Relaxed surfaces of SnGe25Si14 (P-4)

Miller indices refer to the conventional cell with roughly a = 12.5 Å, c = 5.6 Å. A slab's termination, or an adsorbate's site, needn't be the most stable one. Unless it was free, the lattice is the bulk crystal's, which may come from another functional.

A (311) slab (100 Ge, 56 Si and 4 Sn atoms), relaxed in r2SCAN with the first 80 atoms held:
160
Lattice="13.7252 0 0 -6.8671 19.8132 0 0 0 24.9053" pbc="T T F"
Ge 9.118 0.045 10.425
Ge 5.739 1.975 10.437
Ge 2.276 3.989 10.445
Ge 2.259 7.881 10.431
Ge 5.664 9.769 10.375
Ge 2.263 11.899 10.402
Ge 9.294 11.863 10.378
Ge -1.098 13.876 10.423
Ge 5.634 14.014 10.42
Ge -4.572 15.869 10.414
Ge 2.247 15.853 10.439
Ge 5.744 17.872 10.44
Ge -4.587 19.796 10.43
Ge 12.584 1.986 10.5
Ge 9.108 3.944 10.462
Ge 5.716 5.916 10.464
Ge -1.12 5.962 10.464
Ge -1.119 9.886 10.476
Ge -1.157 17.84 10.469
Ge 9.13 7.954 10.607
Ge 3.391 9.885 11.243
Si 0 11.884 11.248
Si 3.376 13.874 11.216
Si -0.016 15.862 11.233
Si 6.885 15.898 11.219
Si -3.439 17.833 11.245
Ge 3.415 17.867 11.224
Si 0.017 0.019 11.25
Si 6.854 0.002 11.259
Ge 3.429 1.984 11.254
Si 10.288 1.992 11.26
Si 0 3.974 11.255
Si 6.84 3.952 11.259
Si 3.434 5.941 11.256
Ge 10.293 5.928 11.295
Si 0.009 7.918 11.272
Si 6.832 7.884 11.289
Si -3.385 9.908 11.291
Sn 6.858 11.891 11.254
Ge -3.393 13.884 11.254
Ge 0.007 0.019 13.649
Ge 3.375 13.733 13.611
Ge 7.005 15.827 13.613
Ge -0.026 15.863 13.637
Ge 6.825 0.004 13.674
Ge 3.421 1.99 13.704
Ge 10.323 2.022 13.675
Ge -0.009 3.947 13.665
Ge 6.829 4.009 13.661
Ge 3.45 5.939 13.672
Ge 10.295 5.949 13.735
Ge 6.819 7.907 13.697
Ge -0.013 7.953 13.68
Ge -3.409 9.926 13.699
Ge 3.427 9.88 13.699
Ge -0.03 11.845 13.667
Ge -3.408 13.85 13.711
Ge -3.387 17.839 13.658
Ge 3.345 17.978 13.655
Ge 6.841 11.918 13.842
Si 4.562 0.012 14.468
Si 11.463 0.049 14.454
Si 1.139 1.984 14.481
Ge 7.993 2.017 14.459
Si 4.565 3.966 14.494
Si 11.453 3.983 14.486
Ge 1.14 5.948 14.489
Si 7.998 5.955 14.495
Si -2.289 7.938 14.49
Si 4.551 7.916 14.495
Si 1.145 9.905 14.492
Ge 8.004 9.892 14.53
Si 4.543 11.847 14.524
Si -2.28 11.882 14.508
Ge 1.102 13.849 14.478
Si 8.052 13.872 14.527
Si -2.289 15.848 14.483
Sn 4.569 15.855 14.489
Ge -5.682 17.848 14.49
Si 1.087 17.837 14.451
Ge 7.91 10.115 6.696
Ge 7.965 2.018 6.833
Ge 4.527 3.854 6.777
Ge -2.108 7.88 6.796
Ge 1.161 9.967 6.834
Ge 1.115 13.841 6.784
Ge 8.116 13.911 6.829
Ge -5.728 17.814 6.786
Ge 11.343 4.073 6.874
Ge 1.224 17.83 7.565
Ge 4.529 0.137 7.717
Ge 1.127 1.991 7.724
Ge 8.007 5.845 7.732
Ge 4.547 7.964 7.702
Ge -2.367 11.841 7.735
Ge 4.434 11.891 7.736
Ge -2.421 15.76 7.692
Ge 4.528 15.86 7.694
Ge 4.531 19.785 7.704
Ge 1.088 5.924 7.761
Sn 9.228 8.14 7.899
Si 5.829 9.957 7.933
Si 8.99 11.932 7.92
Ge 5.864 13.858 7.873
Ge -1.169 17.828 7.945
Si 9.042 0.155 7.977
Si 5.8 2.126 7.986
Ge 12.449 2.142 7.965
Si 9.177 3.802 8.008
Si 2.435 3.957 8.012
Ge 5.594 5.77 7.952
Si -1.287 5.948 8.015
Si 2.171 8.066 7.989
Ge -1.053 9.789 7.964
Si 2.079 11.912 7.963
Si -1.041 13.835 7.985
Si 2.167 15.691 8.003
Si -4.77 15.888 7.968
Si 5.858 17.829 8
Si -4.695 19.681 7.989
Ge 11.475 0.073 16.864
Ge 1.012 1.968 16.911
Ge 11.475 3.821 16.94
Ge 4.651 4.12 16.935
Ge 7.932 6.09 16.938
Ge 4.654 7.824 16.944
Ge -2.335 8.054 16.932
Ge 1.061 10.011 16.933
Ge -2.339 15.937 16.915
Ge 1.057 17.842 16.857
Ge -2.197 19.664 16.928
Ge 8.043 1.923 16.994
Ge 1.127 5.941 17.024
Ge -2.201 11.765 16.966
Ge 4.506 11.996 16.959
Ge 1.234 13.72 17.007
Ge 7.938 13.966 16.96
Ge -5.628 17.665 17.024
Si 5.683 2 17.139
Si 9.096 4.044 17.118
Ge 8.079 9.815 17.063
Si -1.144 13.898 17.119
Si 2.297 15.85 17.143
Si 5.719 17.817 17.149
Si -4.562 19.793 17.133
Si -1.249 5.967 17.179
Si 2.294 8.014 17.177
Si 5.7 9.956 17.158
Si 9.154 11.942 17.156
Si 2.325 3.908 17.278
Ge 4.658 15.702 17.259
Si 9.204 7.868 17.954
Si 2.321 11.794 17.976
Si -4.504 15.746 17.965
Ge -1.093 17.73 18.128
Ge 12.584 1.902 18.172
Ge 5.769 5.962 18.213
Ge -1.106 9.85 18.18
Ge 5.802 13.712 18.247
Sn 2.356 19.683 18.326

A (110) slab (50 Ge, 28 Si and 2 Sn atoms), relaxed in r2SCAN with the first 40 atoms held:
80
Lattice="5.6051 0 0 0 17.718 0 0 0 31.14" pbc="T T F"
Ge 4.215 0.021 11.563
Si 2.792 4.429 11.59
Ge 4.215 8.838 11.617
Si 2.813 13.288 11.59
Ge 1.391 2.649 12.429
Ge 0.009 15.92 12.44
Si 5.603 7.093 12.5
Ge 1.432 11.533 12.519
Si 2.803 0.904 13.301
Ge 4.173 5.359 13.346
Si 2.808 9.738 13.363
Ge 4.214 14.128 13.37
Ge 1.52 16.78 14.146
Ge 5.596 3.579 14.222
Ge 1.422 7.963 14.237
Si 0.002 12.379 14.254
Ge 4.085 1.873 15.081
Si 2.797 6.202 15.141
Ge 4.183 10.642 15.123
Si 2.803 15 15.116
Sn 0 0 16.02
Ge 1.39 4.457 16.04
Ge 0 8.859 16.02
Ge 1.39 13.261 15.999
Si 2.803 2.718 16.924
Ge 4.183 7.076 16.916
Si 2.797 11.516 16.898
Ge 4.085 15.845 16.958
Si 0.002 5.339 17.786
Ge 1.422 9.755 17.803
Ge 5.596 14.139 17.817
Ge 1.52 0.938 17.893
Ge 4.214 3.59 18.669
Si 2.808 7.98 18.677
Ge 4.173 12.359 18.693
Si 2.803 16.814 18.738
Ge 1.432 6.185 19.52
Si 5.603 10.625 19.539
Ge 0.009 1.798 19.599
Ge 1.391 15.069 19.61
Sn 4.955 9.343 6.811
Ge 4.952 0.455 6.967
Ge 2.401 4.609 7.771
Ge 2.308 13.607 7.752
Si 3.125 2.234 8.008
Ge 4.017 6.813 7.993
Si 3.07 11.27 7.997
Ge 4.091 15.806 8.055
Ge 1.24 0.807 8.803
Ge 1.336 9.679 8.805
Ge 0.171 5.253 8.9
Si 0.133 14.164 8.886
Ge 4.239 3.512 9.843
Si 2.804 7.927 9.824
Ge 4.274 12.423 9.818
Si 2.758 16.819 9.819
Si 0.035 1.732 10.679
Ge 0.07 10.595 10.716
Ge 1.433 15.043 10.707
Ge 1.41 6.229 10.784
Si 2.843 4.452 20.381
Ge 4.188 8.889 20.406
Ge 4.214 0.007 20.485
Si 2.746 13.259 20.461
Ge 1.54 2.711 21.322
Ge 5.59 7.075 21.35
Ge 1.331 11.45 21.424
Si 5.591 15.942 21.395
Si 3.056 1.052 22.337
Ge 4.121 5.261 22.268
Si 2.975 9.762 22.308
Ge 3.9 14.382 22.254
Si 0.284 3.773 23.083
Si 1.713 15.147 23.226
Ge 1.096 17.48 23.223
Si 1.898 5.71 23.263
Ge 1.294 8.101 23.263
Ge 0.165 13.04 23.344
Ge 5.232 10.443 23.439
Ge 4.866 1.563 24.132

A (111) slab (75 Ge, 42 Si and 3 Sn atoms), relaxed in r2SCAN with the first 48 atoms held:
120
Lattice="13.7252 0 0 2.289 13.533 0 0 0 28.4829" pbc="T T F"
Ge 3.429 2.898 11.628
Si 10.296 2.901 11.62
Si 4.569 9.661 11.637
Sn 11.436 9.664 11.628
Ge 7.999 2.177 11.848
Ge 1.119 2.119 11.877
Ge 2.306 8.847 11.87
Ge 9.001 8.835 11.911
Si 9.121 6.524 12.543
Si 2.296 6.549 12.574
Si 3.424 13.341 12.58
Ge 10.29 13.382 12.582
Ge 6.852 5.763 12.807
Ge 13.758 5.792 12.814
Ge 7.978 12.577 12.792
Ge 14.867 12.591 12.836
Si 6.841 3.469 13.509
Si 13.73 3.482 13.523
Si 7.954 10.28 13.513
Ge 14.903 10.24 13.55
Ge 11.465 2.673 13.725
Ge 4.578 2.695 13.783
Ge 5.688 9.507 13.773
Ge 12.63 9.445 13.915
Si 4.569 0.382 14.462
Si 11.454 0.393 14.482
Ge 5.673 7.147 14.459
Si 12.63 7.114 14.48
Ge 10.371 6.312 14.579
Ge 3.378 6.355 14.71
Ge 4.582 13.136 14.684
Ge 11.476 13.166 14.723
Si 3.43 4.049 15.422
Ge 10.301 4.019 15.396
Si 4.56 10.844 15.422
Si 11.463 10.87 15.45
Ge 1.148 3.305 15.643
Ge 7.972 3.268 15.621
Ge 9.164 10.197 15.582
Ge 2.31 10.051 15.704
Ge 1.14 0.963 16.365
Si 8.007 0.967 16.357
Si 2.28 7.726 16.374
Sn 9.147 7.73 16.365
Ge 5.71 0.242 16.584
Ge 12.555 0.185 16.613
Ge 6.712 6.9 16.648
Ge 13.742 6.913 16.606
Ge 4.27 4.247 7.368
Ge 12.182 10.977 7.389
Ge 10.188 2.66 7.769
Si 4.442 9.315 7.849
Si 3.321 2.191 8.293
Si 11.337 8.87 8.309
Ge 1.429 0.66 8.474
Ge 8.439 1.085 8.512
Ge 13.806 4.554 8.536
Ge 9.402 7.375 8.504
Ge 2.749 7.808 8.535
Ge 7.988 11.472 8.58
Si 9.01 4.898 8.683
Ge 3.31 11.605 8.679
Si 10.42 12.175 8.745
Si 2.475 5.328 8.777
Ge 6.523 4.56 8.933
Ge 14.466 11.302 8.946
Ge 8.002 9.134 9.642
Si 13.818 2.353 9.676
Si 6.806 2.32 9.77
Si 14.853 9.076 9.788
Ge 11.436 1.669 9.875
Ge 5.614 8.373 9.883
Ge 12.746 8.023 9.956
Ge 4.642 1.367 10.068
Ge 12.703 5.678 10.557
Si 6.95 12.568 10.593
Si 5.719 6.032 10.672
Si 13.77 12.864 10.666
Ge 10.25 5.216 10.851
Ge 4.58 11.993 10.92
Ge 11.506 12.175 10.881
Ge 3.48 5.263 10.955
Si 6.818 4.577 17.272
Si 14.863 11.399 17.281
Si 13.787 4.624 17.382
Ge 8.03 11.453 17.416
Ge 4.552 3.844 17.534
Ge 11.453 3.906 17.526
Ge 5.65 10.651 17.513
Ge 12.6 10.686 17.547
Si 11.449 1.625 18.177
Si 5.635 8.38 18.206
Si 4.585 1.543 18.285
Ge 12.708 8.333 18.353
Ge 9.208 0.783 18.458
Ge 3.377 7.57 18.508
Ge 2.34 0.593 18.565
Ge 10.428 7.374 18.737
Si 10.273 5.01 19.318
Si 4.468 11.784 19.296
Si 11.896 12.106 19.339
Ge 3.779 5.287 19.375
Ge 1.431 4.389 19.532
Ge 7.84 4.53 19.476
Ge 2.014 11.255 19.524
Si 0.839 2.08 19.637
Ge 9.595 11.216 19.614
Ge 7.556 2.083 19.712
Si 8.923 8.929 19.665
Si 1.748 8.827 19.759
Si 7.688 12.395 20.322
Ge 12.377 1.629 20.407
Ge 6.689 8.564 20.375
Si 13.354 5.588 20.463
Ge 5.406 1.3 20.607
Ge 13.459 8.053 20.815
Ge 13.958 12.537 21.007
Ge 5.95 10.994 21.108
Ge 11.639 4.11 21.161
Sn 6.017 5.826 21.18

A (101) slab (50 Ge, 28 Si and 2 Sn atoms), relaxed in r2SCAN with the first 29 atoms held:
80
Lattice="12.5285 0 0 0 13.7252 0 0 0 24.4288" pbc="T T F"
Ge 0.661 1.095 10.373
Si 6.264 3.429 10.722
Ge 9.362 6.874 10.74
Ge 6.264 10.296 10.732
Ge 9.392 13.692 10.736
Ge 5.68 5.726 11.207
Si 2.527 9.165 11.24
Si 2.561 2.263 11.255
Ge 5.637 12.606 11.256
Ge 1.988 4.561 11.632
Ge 11.269 8.053 11.746
Si 11.246 1.096 11.778
Ge 1.899 11.415 11.8
Ge 10.54 3.354 12.172
Si 7.504 6.884 12.256
Ge 10.63 10.347 12.278
Si 7.522 13.721 12.264
Ge 6.849 2.26 12.758
Ge 3.802 5.724 12.767
Ge 6.891 9.148 12.803
Si 3.764 12.591 12.781
Ge 3.166 1.147 13.302
Sn 0 4.578 13.29
Ge 3.137 8.036 13.266
Si 0 11.445 13.299
Ge 8.726 3.424 13.796
Si 8.764 10.295 13.808
Ge 11.863 13.708 13.822
Ge 11.867 7.014 13.865
Ge 6.897 0.136 7.327
Ge 10.771 7.357 7.264
Ge 4.43 3.538 7.429
Ge 6.736 7.058 7.386
Si 4.543 10.534 7.655
Si 6.551 4.762 7.867
Si 6.673 11.548 7.951
Ge 11.746 11.432 8.363
Sn 11.529 2.359 8.506
Ge 11.654 5.078 8.473
Ge 3.333 5.4 8.545
Ge 8.92 1.183 8.629
Si 8.733 7.827 8.619
Si 11.889 9.014 8.594
Ge 3.443 12.356 8.609
Si 5.207 0.125 9.17
Ge 8.096 3.458 9.164
Si 5.053 6.915 9.172
Ge 8.229 10.177 9.162
Si 1.203 5.678 9.629
Ge 4.415 2.34 9.689
Ge 4.375 9.174 9.676
Ge 1.181 12.45 9.653
Si 9.958 4.605 10.197
Ge 0.732 7.978 10.212
Si 10.067 11.416 10.156
Ge 8.23 12.599 14.286
Si 5.074 2.08 14.375
Ge 8.118 5.825 14.361
Si 5.031 8.989 14.35
Ge 4.444 4.364 14.819
Ge 4.425 11.288 14.769
Ge 1.347 0.941 14.919
Si 1.268 8.131 14.851
Si 5.94 6.106 15.404
Si 10.021 7.018 15.436
Ge 0.57 10.46 15.402
Ge 6.074 12.944 15.432
Si 10.143 13.482 15.465
Ge 0.71 3.264 15.576
Ge 9.944 9.459 15.669
Si 2.363 4.959 15.789
Si 2.446 11.931 15.911
Ge 9.178 2.063 16.072
Si 10.962 3.669 16.14
Ge 4.861 7.859 16.545
Ge 5.095 1.068 16.625
Ge 2.276 7.064 16.801
Ge 11.071 11.346 16.828
Ge 2.592 0.264 17.023
Ge 11.195 5.807 17.19

A (120) slab (50 Ge, 28 Si and 2 Sn atoms), relaxed in r2SCAN with the first 30 atoms held:
80
Lattice="5.6051 0 0 0 28.0146 0 0 0 25.3987" pbc="T T F"
Si 5.603 5.624 11.249
Si 0.002 11.193 11.242
Sn 0 0 11.262
Si 2.803 2.865 11.26
Si 2.797 8.411 11.259
Si 2.813 14.007 11.262
Si 0.002 16.822 11.283
Si 2.797 19.604 11.265
Si 5.603 22.391 11.275
Si 2.803 25.15 11.264
Ge 1.391 4.244 12.64
Ge 4.173 6.975 12.627
Ge 1.39 9.816 12.631
Ge 4.214 12.584 12.622
Ge 1.432 15.444 12.634
Ge 1.422 21.018 12.65
Ge 4.085 1.483 12.743
Ge 4.183 18.196 12.656
Ge 4.215 23.78 12.652
Ge 1.52 26.534 12.745
Ge 5.596 8.368 14.038
Si 2.803 11.204 14.001
Ge 0.009 14.033 14.028
Si 2.803 0.002 14.127
Ge 5.596 2.837 14.09
Si 2.792 5.603 14.064
Si 2.808 16.812 14.071
Ge 0 19.61 14.064
Si 2.808 22.409 14.057
Ge 0.009 25.187 14.1
Ge 0.944 15.803 6.975
Ge 5.019 17.731 7.697
Ge 5.144 7.898 8.269
Ge 0.435 25.585 8.298
Ge 5.322 13.758 8.455
Si 2.804 16.799 8.451
Ge 5.009 2.075 8.59
Ge 0.321 19.944 8.57
Si 2.224 21.846 8.559
Si 3.602 11.934 8.988
Si 3.499 6.258 9.133
Si 2.03 27.284 9.083
Ge 1.557 1.568 9.6
Ge 4.153 26.446 9.733
Ge 4.329 4.133 9.845
Ge 1.342 7.051 9.844
Ge 4.276 9.738 9.798
Ge 1.374 23.772 9.832
Ge 1.439 12.627 9.852
Ge 4.178 15.408 9.913
Ge 1.463 18.166 9.926
Ge 4.101 21.056 9.868
Ge 4.291 15.464 15.449
Ge 1.33 1.423 15.526
Ge 4.161 4.187 15.51
Ge 1.363 6.961 15.458
Ge 4.215 9.823 15.474
Ge 1.401 12.514 15.495
Ge 1.414 18.259 15.49
Ge 4.237 21.015 15.48
Ge 1.42 23.826 15.518
Ge 4.249 26.606 15.516
Si 2.644 14.259 16.634
Si 2.429 8.761 16.74
Si 2.758 2.791 16.928
Si 5.48 5.675 16.862
Si 5.481 16.966 16.913
Si 2.856 19.584 16.894
Si 5.488 22.503 16.92
Si 2.857 25.165 16.924
Si 5.467 0.09 16.956
Sn 0.411 10.72 17.347
Ge 3.35 6.711 17.602
Ge 2.017 21.704 17.694
Ge 2.012 27.295 17.71
Ge 1.98 16.204 17.767
Ge 1.795 4.775 18.041
Ge 3.707 1.041 18.427
Ge 3.787 17.906 18.474
Ge 3.779 23.442 18.476

A (120) slab (50 Ge, 28 Si and 2 Sn atoms), relaxed in r2SCAN with the first 30 atoms held:
80
Lattice="5.6051 0 0 0 28.0146 0 0 0 25.3987" pbc="T T F"
Si 5.603 5.624 11.249
Si 0.002 11.193 11.242
Sn 0 0 11.262
Si 2.803 2.865 11.26
Si 2.797 8.411 11.259
Si 2.813 14.007 11.262
Si 0.002 16.822 11.283
Si 2.797 19.604 11.265
Si 5.603 22.391 11.275
Si 2.803 25.15 11.264
Ge 1.391 4.244 12.64
Ge 4.173 6.975 12.627
Ge 1.39 9.816 12.631
Ge 4.214 12.584 12.622
Ge 1.432 15.444 12.634
Ge 1.422 21.018 12.65
Ge 4.085 1.483 12.743
Ge 4.183 18.196 12.656
Ge 4.215 23.78 12.652
Ge 1.52 26.534 12.745
Ge 5.596 8.368 14.038
Si 2.803 11.204 14.001
Ge 0.009 14.033 14.028
Si 2.803 0.002 14.127
Ge 5.596 2.837 14.09
Si 2.792 5.603 14.064
Si 2.808 16.812 14.071
Ge 0 19.61 14.064
Si 2.808 22.409 14.057
Ge 0.009 25.187 14.1
Ge 0.933 15.797 6.977
Ge 5.017 17.735 7.715
Ge 5.156 7.9 8.264
Ge 0.446 25.567 8.326
Ge 5.351 13.771 8.484
Si 2.796 16.784 8.462
Ge 0.332 19.951 8.547
Si 2.271 21.87 8.487
Ge 5.013 2.064 8.601
Si 3.601 11.917 8.936
Si 3.507 6.253 9.127
Si 2.038 27.272 9.085
Ge 1.568 1.557 9.599
Ge 4.16 26.442 9.731
Ge 4.333 4.128 9.844
Ge 1.351 7.042 9.84
Ge 4.275 9.738 9.793
Ge 1.4 23.744 9.835
Ge 1.46 12.608 9.85
Ge 4.177 15.407 9.923
Ge 1.456 18.169 9.922
Ge 4.112 21.044 9.859
Ge 4.291 15.461 15.45
Ge 1.336 1.427 15.528
Ge 4.166 4.187 15.511
Ge 1.351 6.955 15.454
Ge 4.204 9.813 15.473
Ge 1.403 12.514 15.494
Ge 1.415 18.262 15.491
Ge 4.24 21.017 15.48
Ge 1.422 23.825 15.521
Ge 4.252 26.607 15.516
Si 2.653 14.252 16.641
Si 2.434 8.733 16.746
Si 2.742 2.821 16.929
Si 5.486 5.671 16.874
Si 5.477 16.971 16.908
Si 2.855 19.592 16.893
Si 5.485 22.506 16.924
Si 2.858 25.171 16.923
Si 5.464 0.097 16.955
Sn 0.414 10.707 17.334
Ge 3.338 6.673 17.599
Ge 2.012 21.711 17.702
Ge 2.007 27.303 17.706
Ge 1.981 16.209 17.751
Ge 1.766 4.758 18.135
Ge 3.696 1.055 18.404
Ge 3.786 17.91 18.473
Ge 3.781 23.45 18.478

A (210) slab (50 Ge, 28 Si and 2 Sn atoms), relaxed in r2SCAN with the first 30 atoms held:
80
Lattice="5.6051 0 0 0 28.0146 0 0 0 25.188" pbc="T T F"
Si 0.002 4.507 10.504
Ge 1.52 16.511 10.669
Ge 4.214 2.568 10.789
Si 2.803 14.516 11.026
Ge 0.009 0.574 11.104
Ge 1.39 12.587 11.314
Ge 4.215 26.586 11.362
Si 2.797 10.647 11.615
Si 5.603 24.651 11.647
Ge 1.422 8.691 11.916
Ge 4.173 22.738 11.901
Si 2.808 6.731 12.184
Ge 5.596 20.773 12.169
Ge 1.432 4.761 12.417
Ge 4.085 18.883 12.445
Si 2.813 2.801 12.743
Sn 0 16.809 12.743
Ge 4.085 14.735 13.041
Ge 1.432 0.842 13.069
Ge 5.596 12.845 13.316
Si 2.808 26.887 13.302
Ge 4.173 10.88 13.585
Ge 1.422 24.927 13.57
Si 5.603 8.967 13.839
Si 2.797 22.97 13.871
Ge 4.215 7.032 14.124
Ge 1.39 21.03 14.172
Ge 0.009 5.029 14.382
Si 2.803 19.102 14.46
Ge 4.214 3.035 14.697
Sn 4.965 1.24 7.143
Si 2.197 14.655 7.335
Ge 1.142 8.076 7.577
Ge 3.923 22.081 7.717
Ge 4.554 26.553 7.761
Ge 1.695 12.383 7.91
Si 2.405 10.106 8.148
Ge 4.248 18.068 8.201
Ge 5.208 24.215 8.158
Ge 1.293 4.057 8.377
Ge 0.289 16.005 8.596
Si 2.327 6.209 8.659
Si 5.179 20.211 8.728
Si 2.915 2.193 8.798
Ge 4.076 14.298 9.03
Ge 1.329 0.323 9.086
Si 5.443 12.34 9.419
Si 2.764 26.397 9.415
Ge 4.195 10.326 9.682
Ge 1.461 24.385 9.72
Ge 0.063 8.368 9.88
Si 2.842 22.419 9.904
Ge 1.478 20.421 10.134
Ge 4.174 6.411 10.174
Si 2.947 18.48 10.335
Ge 1.473 17.147 14.93
Si 0.026 1.112 15.039
Si 2.793 15.1 15.088
Ge 1.438 13.121 15.323
Ge 4.211 27.191 15.261
Si 2.858 11.188 15.587
Ge 0.082 25.261 15.6
Ge 1.544 9.178 15.767
Ge 4.339 23.221 15.804
Si 2.958 7.213 16.121
Si 0.141 21.275 16.165
Si 2.342 3.264 16.268
Ge 5.121 17.306 16.416
Ge 1.269 5.474 16.492
Ge 4.015 19.6 16.495
Si 5.162 13.196 16.748
Si 2.367 27.275 16.751
Ge 1.153 1.354 17.205
Ge 3.945 15.254 17.241
Si 2.468 23.258 17.235
Ge 5.246 9.136 17.277
Ge 4.015 11.314 17.751
Ge 1.297 25.37 17.823
Ge 4.776 6.804 17.867
Ge 1.97 21.001 17.866

A (001) slab (50 Ge, 28 Si and 2 Sn atoms), relaxed in r2SCAN with the first 30 atoms held:
80
Lattice="12.5285 0 0 0 12.5285 0 0 0 25.4902" pbc="T T F"
Ge 11.867 1.988 11.225
Ge 0.661 10.54 11.225
Ge 6.891 4.37 11.323
Ge 10.63 5.68 11.313
Ge 1.899 6.849 11.313
Ge 5.637 8.159 11.323
Ge 8.117 0.665 11.354
Ge 3.137 3.166 11.355
Ge 9.392 9.362 11.355
Ge 4.412 11.863 11.354
Sn 0 0 12.745
Si 7.504 2.527 12.747
Ge 11.269 3.802 12.736
Si 2.527 5.024 12.743
Ge 6.264 6.264 12.745
Si 10.002 7.504 12.743
Ge 1.26 8.726 12.736
Si 5.024 10.002 12.747
Ge 3.802 1.26 12.754
Ge 8.726 11.269 12.754
Ge 9.362 3.137 14.136
Ge 0.665 4.412 14.136
Ge 11.863 8.117 14.136
Ge 3.166 9.392 14.136
Ge 5.68 1.899 14.177
Ge 4.37 5.637 14.167
Ge 8.159 6.891 14.167
Ge 6.849 10.63 14.177
Ge 1.988 0.661 14.265
Ge 10.54 11.867 14.265
Sn 0 0 6.68
Si 7.692 1.933 7.081
Si 4.836 10.596 7.081
Ge 4.132 0.328 7.699
Ge 8.397 12.2 7.699
Ge 3.952 5.483 8.312
Ge 8.576 7.045 8.312
Ge 1.855 0.565 8.526
Ge 10.673 11.963 8.526
Ge 5.744 1.935 8.559
Ge 6.785 10.594 8.559
Ge 8.942 2.991 8.788
Ge 3.587 9.537 8.788
Ge 1.561 4.683 8.933
Ge 10.968 7.846 8.933
Si 1.308 2.5 9.897
Si 4.953 3.843 9.889
Si 8.745 5.135 9.886
Si 0 6.264 9.909
Si 3.783 7.393 9.886
Si 7.576 8.685 9.889
Si 11.221 10.029 9.897
Si 6.264 0 9.98
Si 10.032 1.271 9.96
Si 2.497 11.257 9.96
Si 8.756 5.005 15.533
Si 0 6.264 15.457
Si 3.773 7.523 15.533
Si 6.264 0 15.626
Si 9.847 1.284 15.636
Si 1.341 2.541 15.597
Si 4.943 3.762 15.564
Si 7.585 8.767 15.564
Si 11.188 9.987 15.597
Si 2.682 11.245 15.636
Ge 11.749 2.384 16.654
Ge 0.779 10.144 16.654
Ge 6.917 4.224 16.892
Ge 10.685 5.637 16.886
Ge 1.843 6.891 16.886
Ge 5.612 8.305 16.892
Ge 7.806 1.382 17.046
Ge 4.722 11.147 17.046
Ge 3.266 2.819 17.127
Ge 9.263 9.709 17.127
Si 1.738 4.573 17.538
Si 10.791 7.956 17.538
Ge 11.989 4.056 18.404
Ge 6.264 6.264 18.409
Ge 0.54 8.472 18.404

A (121) slab (75 Ge, 42 Si and 3 Sn atoms), relaxed in r2SCAN with the first 40 atoms held:
120
Lattice="13.7252 0 0 4.5781 16.1763 0 0 0 24.3716" pbc="T T F"
Ge 10.35 12.067 11.103
Ge 3.432 0.045 11.224
Si 10.291 0.007 11.237
Ge 10.275 2.423 11.234
Ge 3.43 2.486 11.244
Ge 12.585 3.24 11.243
Ge 12.593 5.69 11.248
Si 14.875 6.467 11.241
Ge 14.823 8.879 11.247
Si 10.35 9.673 11.244
Ge 17.133 12.168 11.219
Ge 12.623 12.934 11.218
Si 5.674 12.983 11.241
Ge 12.587 15.391 11.212
Si 5.727 3.246 11.25
Ge 5.692 5.661 11.28
Ge 8.021 6.445 11.275
Ge 3.393 9.711 11.255
Ge 5.698 15.391 11.258
Ge 8.091 8.877 11.385
Si 6.894 0.04 13.18
Si 13.716 0.024 13.214
Ge 6.907 2.448 13.202
Ge 13.738 2.432 13.248
Si 2.289 3.241 13.233
Si 9.174 3.246 13.211
Ge 2.298 5.651 13.205
Si 4.561 6.472 13.24
Si 11.45 6.481 13.223
Ge 4.572 8.871 13.24
Ge 11.478 8.896 13.224
Si 13.742 9.69 13.232
Ge 6.721 12.07 13.197
Ge 13.751 12.094 13.233
Sn 9.156 12.946 13.224
Si 16.015 12.94 13.217
Ge 16.045 15.359 13.177
Ge 9.185 5.647 13.266
Si 6.841 9.676 13.269
Ge 9.173 15.534 13.25
Ge 7.944 8.871 6.599
Ge 5.916 12.78 6.811
Ge 5.964 3.002 6.923
Ge 12.308 5.711 7.024
Ge 14.561 9.051 6.956
Ge 10.074 12.265 6.969
Ge 12.286 15.461 7
Ge 10.058 2.601 7.053
Si 8.148 16.047 7.189
Ge 9.946 9.877 7.641
Ge 9.845 0.238 7.737
Ge 14.441 6.702 7.715
Si 7.842 6.756 7.742
Ge 3.712 12.004 7.682
Ge 3.804 2.147 7.809
Si 12.166 3.45 7.83
Ge 5.96 5.342 7.756
Si 2.982 9.782 7.761
Si 12.138 13.174 7.794
Ge 6.053 15.036 7.777
Sn 7.036 9.664 9.087
Si 6.947 0.045 9.217
Ge 13.757 2.362 9.201
Si 9.179 3.256 9.244
Si 11.531 6.461 9.229
Ge 4.533 8.792 9.227
Si 13.753 9.677 9.216
Ge 13.743 12.088 9.175
Ge 6.847 12.388 9.188
Si 9.237 12.972 9.168
Ge 6.878 2.494 9.272
Si 2.261 3.243 9.25
Ge 2.253 5.628 9.259
Ge 9.262 5.664 9.302
Si 4.507 6.406 9.302
Ge 11.462 8.861 9.27
Si 15.965 12.983 9.256
Ge 9.253 15.393 9.253
Ge 16.004 15.373 9.256
Si 18.275 16.14 9.265
Ge 12.608 15.327 15.124
Ge 3.436 2.414 15.21
Ge 10.31 2.46 15.191
Si 12.591 3.239 15.232
Ge 12.589 5.649 15.185
Ge 5.763 5.664 15.188
Ge 8.029 8.826 15.236
Ge 14.915 8.92 15.199
Si 3.462 9.697 15.231
Ge 17.118 12.102 15.191
Ge 5.759 15.383 15.156
Ge 14.914 16.167 15.219
Si 3.447 0.014 15.265
Ge 5.778 3.206 15.264
Si 8.053 6.415 15.257
Ge 14.913 6.455 15.253
Ge 10.383 9.606 15.323
Ge 5.687 12.927 15.251
Si 12.698 12.918 15.261
Ge 10.452 12.07 15.386
Si 13.37 0.249 16.617
Si 4.204 6.682 16.647
Si 6.481 9.896 16.642
Si 8.788 13.128 16.65
Si 1.924 3.511 16.654
Si 8.856 3.607 16.688
Si 11.169 6.793 16.689
Si 13.429 9.985 16.708
Si 15.647 13.198 16.674
Sn 6.514 0.305 16.916
Ge 13.566 2.533 17.354
Ge 9.064 5.876 17.426
Ge 4.395 8.969 17.366
Ge 6.731 12.152 17.395
Ge 15.898 15.469 17.44
Ge 2.152 5.753 17.491
Ge 13.586 12.272 17.465
Ge 8.731 15.392 17.472
Ge 6.752 2.865 17.605
Ge 11.409 8.997 17.584
